Relaxed structures: P63/mmc CuScO2(11-22) on I-42d CuGaSe2(101)

1 cell of CuScO2(11-22) on 2 of CuGaSe2(101), with [1-100] along [010]; the film is strained by +4.7% and +0.5% in the plane and −2.4% along its normal. The learned potential PET-MAD placed the film on the substrate, for up to three pairs of terminations. DFT then relaxed up to 6 Å on each side of the interface, with the rest of the substrate held and the rest of the film rigid, and the same atoms of each slab alone.

The interface (44 Cu, 20 Ga, 48 O, 24 Sc and 40 Se atoms), relaxed in r2SCAN+rVV10:
176
Lattice="5.5943 0 0 0 12.3769 0 0 0 56" pbc="T T F"
Se 3.815 1.667 6.632
Se 1.018 7.855 6.632
Cu 5.514 0.382 7.322
Cu 2.717 6.571 7.322
Cu 5.272 2.949 7.917
Cu 2.475 9.137 7.917
Se 4.3 5.226 8.215
Se 1.503 11.415 8.215
Ga 2.882 1.01 8.723
Ga 0.085 7.199 8.723
Se 1.42 2.841 9.468
Se 4.217 9.029 9.468
Ga 2.802 4.752 10.065
Ga 0.004 10.941 10.065
Se 4.192 0.419 10.703
Se 1.395 6.607 10.703
Cu 5.589 2.265 11.307
Cu 2.792 8.454 11.307
Se 4.217 4.126 11.93
Se 1.42 10.314 11.93
Cu 0 5.989 12.554
Cu 2.797 12.177 12.554
Se 1.399 1.654 13.159
Se 4.196 7.842 13.159
Ga 2.797 3.527 13.802
Ga 0 9.715 13.802
Se 1.377 5.39 14.425
Se 4.174 11.579 14.425
Ga 0 1.065 15.049
Ga 2.797 7.253 15.049
Se 4.196 2.938 15.692
Se 1.399 9.126 15.692
Cu 0 4.791 16.297
Cu 2.797 10.98 16.297
Se 1.42 0.466 16.92
Se 4.217 6.654 16.92
Cu 2.797 2.329 17.544
Cu 0 8.518 17.544
Se 1.399 4.183 18.149
Se 4.196 10.371 18.149
Ga 2.797 6.055 18.792
Ga 0 12.244 18.792
Se 4.174 1.73 19.416
Se 1.377 7.919 19.416
Ga 0 3.593 20.039
Ga 2.797 9.782 20.039
Se 4.196 5.466 20.682
Se 1.399 11.655 20.682
Cu 2.797 1.131 21.287
Cu 0 7.32 21.287
Se 1.42 2.994 21.911
Se 4.217 9.183 21.911
Cu 2.797 4.858 22.534
Cu 0 11.046 22.534
Se 4.196 0.523 23.139
Se 1.399 6.711 23.139
Ga 0 2.396 23.782
Ga 2.797 8.584 23.782
Se 4.174 4.259 24.406
Se 1.377 10.447 24.406
Ga 0 6.122 25.03
Ga 2.797 12.31 25.03
Se 1.395 1.789 25.664
Se 4.212 8.021 25.665
Cu 2.714 3.697 26.216
Cu 0.064 9.836 26.346
Se 1.42 5.583 26.872
Se 4.197 11.657 26.943
Cu 0.034 1.111 27.52
Cu 2.768 7.476 27.487
Se 4.253 3.038 27.906
Se 1.359 9.222 28.316
Ga 5.53 4.939 28.685
Ga 2.866 11.028 28.895
Se 1.417 0.531 29.393
Se 4.152 6.886 29.355
Ga 2.956 2.339 29.799
Ga 0.06 8.559 30.314
Se 1.504 4.242 30.35
Se 4.163 10.505 30.885
O 4.245 1.856 31.032
Cu 4.567 3.595 31.642
Sc 2.744 6.39 31.843
Sc 0.003 0.657 31.903
O 4.419 5.396 31.946
O 0.919 7.82 31.874
O 1.605 1.587 32.526
Cu 1.053 9.559 32.67
Cu 1.589 3.382 32.92
O 0.922 11.392 33.057
O 1.683 5.262 33.17
Sc 5.452 6.285 33.373
Sc 2.622 0.184 33.523
O 3.56 7.26 33.598
O 4.554 0.966 33.718
Cu 4.564 2.847 34.14
Cu 3.499 9.051 34.092
O 3.59 10.862 34.531
O 4.525 4.691 34.605
Sc 2.681 5.735 34.923
Sc 5.461 11.796 34.86
O 1.727 0.501 35.297
O 0.794 6.715 35.257
Cu 1.727 2.345 35.647
Cu 0.833 8.514 35.642
O 1.755 4.166 36.045
O 0.822 10.319 36.05
Sc 5.479 5.133 36.382
Sc 2.691 11.295 36.397
O 3.625 6.152 36.743
O 4.542 12.319 36.7
Cu 4.547 1.758 37.129
Cu 3.624 7.947 37.128
O 4.546 3.591 37.581
O 3.623 9.779 37.582
Sc 2.686 4.624 37.888
Sc 5.484 10.811 37.888
O 0.828 5.656 38.195
O 1.749 11.844 38.195
Cu 1.75 1.301 38.638
Cu 0.827 7.49 38.636
O 1.749 3.134 39.09
O 0.826 9.322 39.09
Sc 5.483 4.167 39.396
Sc 2.687 10.354 39.397
O 3.625 5.199 39.703
O 4.546 11.387 39.703
Cu 4.547 0.845 40.147
Cu 3.624 7.034 40.145
O 4.546 2.678 40.599
O 3.623 8.865 40.599
Sc 2.686 3.71 40.905
Sc 5.484 9.898 40.906
O 0.828 4.742 41.212
O 1.749 10.93 41.212
Cu 1.75 0.388 41.656
Cu 0.827 6.577 41.654
O 1.749 2.221 42.107
O 0.826 8.408 42.108
Sc 5.483 3.253 42.414
Sc 2.687 9.441 42.414
O 3.625 4.285 42.721
O 4.546 10.474 42.721
Cu 3.624 6.12 43.163
Cu 4.547 12.308 43.164
O 4.546 1.764 43.616
O 3.623 7.951 43.616
Sc 5.478 8.963 43.889
Sc 2.688 2.738 43.954
O 0.826 3.745 44.251
O 1.748 9.945 44.253
Cu 0.847 5.571 44.562
Cu 1.723 11.771 44.652
O 0.861 7.392 44.989
O 1.748 1.21 45.063
Sc 5.489 2.225 45.382
Sc 2.698 8.469 45.453
O 3.629 3.17 45.767
O 4.568 9.362 45.786
Cu 4.614 11.189 46.091
Cu 3.703 4.979 46.199
O 4.549 0.611 46.526
O 3.613 6.853 46.54
Sc 5.534 7.678 46.734
Sc 2.681 1.564 47.018
O 0.824 2.6 47.276
O 1.677 8.78 47.305
Cu 1.603 10.647 47.495
Cu 0.587 4.404 47.635
O 0.671 6.212 47.836
O 1.58 0.047 47.938
Sc 5.478 1.13 48.227
Sc 2.487 6.813 48.274
O 3.787 2.098 48.656
Cu 3.651 3.925 48.897
O 3.367 5.623 49.367

The strained slab of P63/mmc CuScO2(11-22) alone (24 Cu, 48 O and 24 Sc atoms), relaxed in r2SCAN+rVV10:
96
Lattice="5.5943 0 0 0 12.3769 0 0 0 32" pbc="T T F"
O 4.756 2.277 6.786
Cu 4.521 3.984 7.26
O 4.374 5.805 7.524
Sc 0.079 1.139 7.896
Sc 2.697 6.792 7.937
O 1.002 7.875 8.23
O 1.903 1.72 8.328
Cu 1.975 3.515 8.586
Cu 0.96 9.659 8.638
O 0.893 11.525 8.843
O 1.761 5.327 8.897
Sc 5.487 6.354 9.141
Sc 2.627 0.244 9.422
O 4.549 1.071 9.626
O 3.623 7.31 9.643
Cu 4.458 2.944 9.951
Cu 3.561 9.106 10.063
O 4.527 4.752 10.399
O 3.593 10.931 10.36
Sc 5.469 11.823 10.691
Sc 2.682 5.715 10.787
O 0.823 6.707 11.105
O 1.707 0.523 11.171
Cu 0.84 8.517 11.499
Cu 1.738 2.345 11.571
O 1.75 4.17 11.896
O 0.823 10.338 11.889
Sc 5.477 5.164 12.204
Sc 2.689 11.311 12.256
O 4.54 12.332 12.546
O 3.623 6.159 12.591
Cu 4.544 1.773 12.973
Cu 3.621 7.962 12.972
O 4.543 3.606 13.425
O 3.621 9.794 13.425
Sc 2.683 4.639 13.732
Sc 5.481 10.826 13.732
O 0.825 5.671 14.039
O 1.746 11.859 14.039
Cu 1.747 1.316 14.482
Cu 0.824 7.505 14.48
O 1.746 3.149 14.934
O 0.823 9.337 14.934
Sc 5.481 4.182 15.24
Sc 2.684 10.369 15.241
O 3.622 5.214 15.547
O 4.543 11.402 15.547
Cu 4.544 0.859 15.991
Cu 3.621 7.048 15.989
O 4.543 2.692 16.443
O 3.621 8.88 16.443
Sc 2.683 3.725 16.749
Sc 5.481 9.913 16.75
O 0.825 4.757 17.056
O 1.746 10.945 17.056
Cu 1.747 0.403 17.5
Cu 0.824 6.592 17.498
O 1.746 2.236 17.951
O 0.823 8.423 17.952
Sc 5.481 3.268 18.258
Sc 2.684 9.456 18.259
O 3.622 4.3 18.565
O 4.543 10.489 18.565
Cu 3.621 6.135 19.007
Cu 4.544 12.323 19.008
O 4.543 1.779 19.46
O 3.621 7.966 19.46
Sc 5.475 8.978 19.733
Sc 2.686 2.752 19.798
O 0.823 3.76 20.095
O 1.746 9.96 20.097
Cu 0.844 5.586 20.406
Cu 1.72 11.786 20.496
O 0.858 7.407 20.833
O 1.745 1.225 20.907
Sc 5.487 2.24 21.226
Sc 2.695 8.484 21.297
O 3.626 3.185 21.611
O 4.565 9.377 21.63
Cu 4.611 11.204 21.935
Cu 3.7 4.994 22.043
O 4.546 0.625 22.37
O 3.61 6.867 22.384
Sc 5.531 7.693 22.578
Sc 2.679 1.579 22.862
O 0.821 2.615 23.12
O 1.674 8.795 23.149
Cu 1.6 10.662 23.339
Cu 0.584 4.418 23.479
O 0.668 6.227 23.68
O 1.577 0.062 23.782
Sc 5.475 1.145 24.071
Sc 2.484 6.828 24.118
O 3.784 2.113 24.5
Cu 3.648 3.94 24.741
O 3.364 5.638 25.211

The interface (44 Cu, 20 Ga, 48 O, 24 Sc and 40 Se atoms), relaxed in r2SCAN+rVV10:
176
Lattice="5.5943 0 0 0 12.3769 0 0 0 56" pbc="T T F"
Se 3.815 1.667 6.927
Se 1.018 7.855 6.927
Cu 5.514 0.382 7.617
Cu 2.717 6.571 7.617
Cu 5.272 2.949 8.213
Cu 2.475 9.137 8.213
Se 4.3 5.226 8.51
Se 1.503 11.415 8.51
Ga 2.882 1.01 9.018
Ga 0.085 7.199 9.018
Se 1.42 2.841 9.763
Se 4.217 9.029 9.763
Ga 2.802 4.752 10.36
Ga 0.004 10.941 10.36
Se 4.192 0.419 10.998
Se 1.395 6.607 10.998
Cu 5.589 2.265 11.602
Cu 2.792 8.454 11.602
Se 4.217 4.126 12.226
Se 1.42 10.314 12.226
Cu 0 5.989 12.849
Cu 2.797 12.177 12.849
Se 1.399 1.654 13.454
Se 4.196 7.842 13.454
Ga 2.797 3.527 14.097
Ga 0 9.715 14.097
Se 1.377 5.39 14.721
Se 4.174 11.579 14.721
Ga 0 1.065 15.344
Ga 2.797 7.253 15.344
Se 4.196 2.938 15.987
Se 1.399 9.126 15.987
Cu 0 4.791 16.592
Cu 2.797 10.98 16.592
Se 1.42 0.466 17.216
Se 4.217 6.654 17.216
Cu 2.797 2.329 17.84
Cu 0 8.518 17.84
Se 1.399 4.183 18.444
Se 4.196 10.371 18.444
Ga 2.797 6.055 19.087
Ga 0 12.244 19.087
Se 4.174 1.73 19.711
Se 1.377 7.919 19.711
Ga 0 3.593 20.335
Ga 2.797 9.782 20.335
Se 4.196 5.466 20.978
Se 1.399 11.655 20.978
Cu 2.797 1.131 21.582
Cu 0 7.32 21.582
Se 1.42 2.994 22.206
Se 4.217 9.183 22.206
Cu 2.797 4.858 22.83
Cu 0 11.046 22.83
Se 4.196 0.523 23.434
Se 1.399 6.711 23.434
Ga 0 2.396 24.077
Ga 2.797 8.584 24.077
Se 4.174 4.259 24.701
Se 1.377 10.447 24.701
Ga 0 6.122 25.325
Ga 2.797 12.31 25.325
Se 1.398 1.791 25.963
Se 4.229 8.029 25.965
Cu 2.778 3.648 26.542
Cu 0.098 9.84 26.669
Se 1.444 5.543 27.119
Se 4.215 11.68 27.218
Cu 2.761 7.426 27.746
Cu 0.041 1.139 27.824
Se 4.241 3.013 28.318
Se 1.446 9.235 28.598
Ga 5.588 4.918 28.929
Ga 2.876 11.14 29.18
Se 4.11 6.75 29.597
Se 1.461 0.666 29.71
Ga 3.03 2.416 30.315
Ga 5.447 8.672 30.383
Se 1.567 4.387 30.673
Se 4.351 10.729 31.017
Cu 5.406 3.356 31.7
O 4.11 1.983 31.811
O 5.467 7.901 32.036
Sc 0.515 0.602 32.358
Sc 3.565 6.982 32.469
O 2.182 12.182 32.885
O 1.977 5.994 33.127
Cu 2.548 10.39 33.116
O 1.375 2.3 33.345
Cu 1.58 4.212 33.37
O 2.648 8.54 33.387
Sc 3.247 1.341 33.708
Sc 0.796 7.506 33.781
O 5.095 0.369 34.086
O 4.522 6.564 34.2
Cu 4.451 4.739 34.525
Cu 5.179 10.943 34.556
O 4.287 2.927 34.861
O 5.34 9.14 34.918
Sc 0.533 1.942 35.258
Sc 3.498 8.168 35.302
O 2.409 0.991 35.612
O 1.651 7.187 35.717
Cu 1.58 5.348 36.049
Cu 2.479 11.544 36.011
O 1.511 3.507 36.386
O 2.528 9.726 36.405
Sc 3.379 2.537 36.728
Sc 0.657 8.736 36.743
O 5.232 1.528 37.084
O 4.397 7.722 37.117
Cu 4.354 5.912 37.49
Cu 5.277 12.1 37.489
O 4.354 4.079 37.942
O 5.277 10.269 37.943
Sc 0.62 3.047 38.249
Sc 3.416 9.236 38.249
O 2.479 2.014 38.556
O 1.557 8.203 38.556
Cu 2.48 0.18 38.998
Cu 1.557 6.369 38.999
O 1.557 4.536 39.451
O 2.48 10.726 39.451
Sc 3.417 3.503 39.757
Sc 0.619 9.693 39.758
O 5.276 2.471 40.064
O 4.354 8.66 40.065
Cu 5.277 0.637 40.506
Cu 4.354 6.826 40.508
O 4.354 4.993 40.96
O 5.277 11.182 40.96
Sc 0.62 3.96 41.266
Sc 3.416 10.15 41.267
O 2.479 2.928 41.573
O 1.557 9.117 41.573
Cu 2.48 1.094 42.015
Cu 1.557 7.283 42.017
O 1.557 5.45 42.468
O 2.48 11.639 42.469
Sc 3.417 4.417 42.775
Sc 0.619 10.606 42.776
O 5.276 3.385 43.082
O 4.354 9.574 43.082
Cu 5.277 1.55 43.524
Cu 4.354 7.739 43.525
O 4.355 5.907 43.977
O 5.277 12.096 43.977
Sc 0.619 4.935 44.294
Sc 3.419 11.139 44.333
O 2.471 3.909 44.612
O 1.562 10.091 44.6
Cu 2.439 2.067 44.975
Cu 1.567 8.275 45.011
O 2.467 0.267 45.414
O 1.547 6.449 45.43
Sc 3.387 5.431 45.723
Sc 0.641 11.603 45.759
O 5.263 4.442 46.116
O 4.357 10.665 46.141
Cu 5.326 2.603 46.402
Cu 4.319 8.852 46.451
O 5.312 0.823 46.84
O 4.321 7.028 46.869
Sc 0.611 6.138 47.377
Sc 3.445 12.286 47.461
O 2.442 5.017 47.631
O 1.574 11.165 47.635
Cu 2.377 3.177 47.936
Cu 1.612 9.321 47.86
O 2.272 1.428 48.31
O 1.698 7.56 48.346
Cu 4.724 3.8 48.372
Sc 0.601 0.273 48.62
Sc 3.412 6.525 48.575
O 5.091 5.539 49.003
O 4.482 11.995 49.075

The strained slab of P63/mmc CuScO2(11-22) alone (24 Cu, 48 O and 24 Sc atoms), relaxed in r2SCAN+rVV10:
96
Lattice="5.5943 0 0 0 12.3769 0 0 0 30.24" pbc="T T F"
O 4.534 1.874 6.637
O 5.153 7.803 6.569
Sc 3.438 7.144 7.032
Sc 0.633 0.91 7.055
Cu 4.899 3.617 7.246
O 1.778 5.988 7.341
O 2.328 12.232 7.31
Cu 1.651 4.246 7.71
Cu 2.408 10.475 7.783
O 1.602 2.408 8.009
O 2.467 8.634 8
Sc 0.595 7.522 8.185
Sc 3.428 1.274 8.265
O 5.316 0.399 8.768
O 4.324 6.606 8.809
Cu 4.328 4.822 9.227
Cu 5.313 10.958 9.182
O 4.381 2.99 9.52
O 5.27 9.144 9.491
Sc 0.656 1.98 9.916
Sc 3.397 8.198 9.885
O 2.496 0.983 10.212
O 1.569 7.165 10.226
Cu 1.588 5.365 10.643
Cu 2.478 11.539 10.614
O 1.568 3.529 11.002
O 2.474 9.725 11.016
Sc 3.424 2.514 11.342
Sc 0.616 8.688 11.309
O 5.282 1.529 11.687
O 4.35 7.716 11.695
Cu 4.355 5.907 12.087
Cu 5.278 12.095 12.085
O 4.355 4.074 12.539
O 5.278 10.264 12.539
Sc 0.621 3.042 12.845
Sc 3.417 9.231 12.846
O 2.479 2.01 13.152
O 1.558 8.198 13.152
Cu 2.48 0.175 13.594
Cu 1.558 6.364 13.596
O 1.558 4.531 14.048
O 2.481 10.721 14.048
Sc 3.418 3.498 14.354
Sc 0.62 9.688 14.355
O 5.277 2.466 14.661
O 4.355 8.655 14.661
Cu 5.278 0.632 15.103
Cu 4.355 6.821 15.105
O 4.355 4.988 15.556
O 5.278 11.177 15.557
Sc 0.621 3.955 15.863
Sc 3.417 10.145 15.863
O 2.479 2.923 16.17
O 1.558 9.112 16.17
Cu 2.48 1.089 16.611
Cu 1.558 7.278 16.613
O 1.558 5.445 17.065
O 2.481 11.634 17.065
Sc 3.418 4.412 17.371
Sc 0.62 10.601 17.372
O 5.277 3.38 17.678
O 4.355 9.569 17.679
Cu 5.278 1.546 18.12
Cu 4.355 7.735 18.122
O 4.356 5.902 18.574
O 5.278 12.091 18.574
Sc 0.619 4.93 18.89
Sc 3.42 11.134 18.929
O 2.472 3.905 19.208
O 1.562 10.086 19.197
Cu 2.44 2.063 19.572
Cu 1.568 8.27 19.607
O 2.468 0.262 20.01
O 1.548 6.444 20.026
Sc 3.388 5.426 20.319
Sc 0.641 11.598 20.355
O 5.264 4.438 20.713
O 4.358 10.66 20.738
Cu 5.327 2.599 20.999
Cu 4.32 8.847 21.047
O 5.313 0.818 21.437
O 4.322 7.023 21.466
Sc 0.612 6.133 21.973
Sc 3.446 12.281 22.058
O 2.443 5.012 22.228
O 1.575 11.16 22.232
Cu 2.378 3.172 22.532
Cu 1.613 9.316 22.457
O 2.273 1.423 22.906
O 1.699 7.555 22.943
Cu 4.725 3.795 22.969
Sc 0.602 0.268 23.216
Sc 3.413 6.52 23.172
O 5.092 5.534 23.6
O 4.483 11.99 23.671

The interface (44 Cu, 20 Ga, 48 O, 24 Sc and 40 Se atoms), relaxed in r2SCAN+rVV10:
176
Lattice="5.5943 0 0 0 12.3769 0 0 0 56" pbc="T T F"
Se 3.815 1.667 6.514
Se 1.018 7.855 6.514
Cu 5.514 0.382 7.204
Cu 2.717 6.571 7.204
Cu 5.272 2.949 7.8
Cu 2.475 9.137 7.8
Se 4.3 5.226 8.097
Se 1.503 11.415 8.097
Ga 2.882 1.01 8.605
Ga 0.085 7.199 8.605
Se 1.42 2.841 9.35
Se 4.217 9.029 9.35
Ga 2.802 4.752 9.947
Ga 0.004 10.941 9.947
Se 4.192 0.419 10.585
Se 1.395 6.607 10.585
Cu 5.589 2.265 11.189
Cu 2.792 8.454 11.189
Se 4.217 4.126 11.812
Se 1.42 10.314 11.812
Cu 0 5.989 12.436
Cu 2.797 12.177 12.436
Se 1.399 1.654 13.041
Se 4.196 7.842 13.041
Ga 2.797 3.527 13.684
Ga 0 9.715 13.684
Se 1.377 5.39 14.308
Se 4.174 11.579 14.308
Ga 0 1.065 14.931
Ga 2.797 7.253 14.931
Se 4.196 2.938 15.574
Se 1.399 9.126 15.574
Cu 0 4.791 16.179
Cu 2.797 10.98 16.179
Se 1.42 0.466 16.803
Se 4.217 6.654 16.803
Cu 2.797 2.329 17.427
Cu 0 8.518 17.427
Se 1.399 4.183 18.031
Se 4.196 10.371 18.031
Ga 2.797 6.055 18.674
Ga 0 12.244 18.674
Se 4.174 1.73 19.298
Se 1.377 7.919 19.298
Ga 0 3.593 19.922
Ga 2.797 9.782 19.922
Se 4.196 5.466 20.565
Se 1.399 11.655 20.565
Cu 2.797 1.131 21.169
Cu 0 7.32 21.169
Se 1.42 2.994 21.793
Se 4.217 9.183 21.793
Cu 2.797 4.858 22.417
Cu 0 11.046 22.417
Se 4.196 0.523 23.021
Se 1.399 6.711 23.021
Ga 0 2.396 23.664
Ga 2.797 8.584 23.664
Se 4.174 4.259 24.288
Se 1.377 10.447 24.288
Ga 0 6.122 24.912
Ga 2.797 12.31 24.912
Se 4.233 8.047 25.511
Se 1.372 1.762 25.601
Cu 2.779 3.622 26.136
Cu 0.001 9.918 26.183
Se 1.427 5.524 26.739
Se 4.232 11.762 26.852
Cu 2.66 7.506 27.21
Cu 0.176 1.117 27.661
Se 4.283 3.018 27.902
Se 1.405 9.341 28.046
Ga 5.521 4.996 28.566
Ga 2.902 11.123 28.797
Se 4.065 6.868 29.006
Se 1.586 0.617 29.643
Ga 2.917 2.648 29.811
Ga 0.002 8.566 29.874
Se 1.171 4.144 30.435
Se 4.446 10.633 30.614
O 0.859 7.51 31.071
Sc 2.58 6.355 31.352
O 4.232 5.28 31.823
Cu 4.157 3.461 31.924
O 4.17 1.698 32.297
Cu 3.199 9.726 32.333
O 3.507 7.802 32.426
Sc 2.476 0.633 32.706
Sc 5.333 6.767 32.702
O 1.598 5.858 33.134
O 0.781 12.024 33.164
Cu 1.623 4.035 33.477
Cu 0.871 10.234 33.461
O 1.569 2.192 33.71
O 0.729 8.431 33.839
Sc 5.305 1.172 34.014
Sc 2.553 7.364 34.232
O 3.44 0.214 34.449
O 4.436 6.427 34.608
Cu 3.394 10.768 34.781
Cu 4.395 4.602 34.953
O 4.377 2.773 35.254
O 3.471 8.995 35.278
Sc 2.51 1.824 35.617
Sc 5.348 8.018 35.633
O 0.664 0.826 35.963
O 1.587 7 36.05
Cu 0.682 11.401 36.428
Cu 1.589 5.199 36.464
O 1.588 3.389 36.807
O 0.666 9.577 36.806
Sc 5.322 2.356 37.114
Sc 2.526 8.544 37.113
O 3.463 1.324 37.42
O 4.384 7.512 37.42
Cu 4.385 5.677 37.862
Cu 3.462 11.866 37.863
O 4.386 3.846 38.316
O 3.463 10.033 38.315
Sc 2.525 2.813 38.622
Sc 5.323 9.001 38.622
O 0.666 1.781 38.929
O 1.587 7.969 38.928
Cu 1.588 6.134 39.37
Cu 0.665 12.323 39.372
O 1.588 4.303 39.824
O 0.666 10.49 39.824
Sc 5.322 3.27 40.131
Sc 2.526 9.457 40.13
O 3.463 2.237 40.437
O 4.384 8.425 40.437
Cu 3.462 0.403 40.881
Cu 4.385 6.591 40.879
O 4.386 4.76 41.333
O 3.463 10.947 41.333
Sc 2.525 3.727 41.64
Sc 5.323 9.914 41.639
O 0.666 2.694 41.946
O 1.587 8.882 41.946
Cu 0.665 0.86 42.389
Cu 1.588 7.048 42.388
O 1.588 5.216 42.842
O 0.666 11.404 42.841
Sc 5.322 4.184 43.148
Sc 2.526 10.371 43.148
O 3.463 3.151 43.455
O 4.384 9.339 43.455
Cu 3.489 1.328 43.831
Cu 4.39 7.528 43.849
O 4.39 5.716 44.272
O 3.474 11.893 44.291
Sc 5.316 10.862 44.59
Sc 2.546 4.774 44.672
O 0.667 3.706 44.992
O 1.587 9.923 44.969
Cu 0.642 1.888 45.351
Cu 1.56 8.101 45.386
O 1.591 6.268 45.745
O 0.663 0.087 45.766
Sc 5.329 5.325 46.105
Sc 2.53 11.49 46.223
O 3.485 4.209 46.462
O 4.378 10.438 46.474
Cu 3.604 2.373 46.758
Cu 4.464 8.607 46.788
O 3.637 0.605 47.192
Cu 1.472 3.268 47.209
O 4.393 6.813 47.209
Sc 5.328 11.903 47.453
Sc 2.509 6.013 47.845
O 0.677 4.827 47.947
O 1.431 10.939 47.866
Cu 1.367 9.128 48.139
O 1.313 7.416 48.7
Sc 5.276 6.222 48.99
O 3.54 5.613 49.431

The strained slab of P63/mmc CuScO2(11-22) alone (24 Cu, 48 O and 24 Sc atoms), relaxed in r2SCAN+rVV10:
96
Lattice="5.5943 0 0 0 12.3769 0 0 0 32" pbc="T T F"
O 0.76 7.088 6.699
Sc 2.508 6.506 7.142
O 4.112 5.298 7.443
Cu 4.193 3.582 7.966
O 3.505 7.901 8.173
O 4.263 1.782 8.268
Sc 5.326 6.694 8.285
Sc 2.566 0.829 8.672
O 1.622 5.917 8.934
Cu 4.273 9.471 8.919
O 0.885 12.124 8.949
Cu 1.7 4.125 9.346
Cu 0.837 10.359 9.372
O 1.616 2.294 9.651
O 0.719 8.534 9.667
Sc 5.359 1.24 9.906
Sc 2.558 7.41 10.021
O 3.487 0.277 10.373
O 4.413 6.463 10.384
Cu 4.388 4.636 10.743
Cu 3.469 10.855 10.792
O 3.496 9.038 11.144
O 4.415 2.818 11.157
Sc 2.55 1.88 11.532
Sc 5.369 7.965 11.461
O 0.708 0.839 11.845
O 1.618 7.019 11.86
Cu 1.627 5.211 12.289
Cu 0.717 11.406 12.287
O 1.617 3.4 12.676
O 0.695 9.587 12.675
Sc 5.351 2.367 12.983
Sc 2.555 8.555 12.982
O 3.492 1.334 13.289
O 4.413 7.522 13.289
Cu 4.414 5.688 13.731
Cu 3.491 11.877 13.732
O 4.415 3.856 14.184
O 3.492 10.044 14.184
Sc 2.554 2.824 14.491
Sc 5.352 9.011 14.491
O 0.695 1.791 14.798
O 1.616 7.979 14.798
Cu 1.617 6.145 15.239
Cu 0.694 12.334 15.241
O 1.617 4.313 15.693
O 0.695 10.501 15.693
Sc 5.351 3.281 16
Sc 2.555 9.468 15.999
O 3.492 2.248 16.306
O 4.413 8.436 16.306
Cu 3.491 0.414 16.75
Cu 4.414 6.601 16.748
O 4.415 4.77 17.202
O 3.492 10.958 17.202
Sc 2.554 3.737 17.509
Sc 5.352 9.925 17.508
O 0.695 2.705 17.815
O 1.616 8.893 17.815
Cu 0.694 0.871 18.259
Cu 1.617 7.058 18.257
O 1.617 5.227 18.711
O 0.695 11.414 18.71
Sc 5.351 4.194 19.017
Sc 2.555 10.382 19.017
O 3.492 3.162 19.324
O 4.413 9.35 19.324
Cu 3.518 1.338 19.7
Cu 4.419 7.539 19.718
O 4.419 5.727 20.141
O 3.503 11.904 20.16
Sc 2.575 4.784 20.541
Sc 5.345 10.873 20.459
O 1.616 9.934 20.838
O 0.696 3.716 20.861
Cu 0.671 1.899 21.22
Cu 1.589 8.111 21.255
O 0.692 0.098 21.635
O 1.62 6.279 21.614
Sc 5.358 5.336 21.974
Sc 2.559 11.501 22.092
O 3.514 4.22 22.331
O 4.407 10.448 22.343
Cu 3.633 2.383 22.627
Cu 4.493 8.617 22.657
O 3.666 0.615 23.061
Cu 1.501 3.278 23.078
O 4.422 6.823 23.078
Sc 5.357 11.913 23.322
Sc 2.538 6.024 23.714
O 1.46 10.95 23.735
O 0.706 4.838 23.816
Cu 1.396 9.138 24.008
O 1.342 7.426 24.569
Sc 5.305 6.233 24.859
O 3.569 5.624 25.3
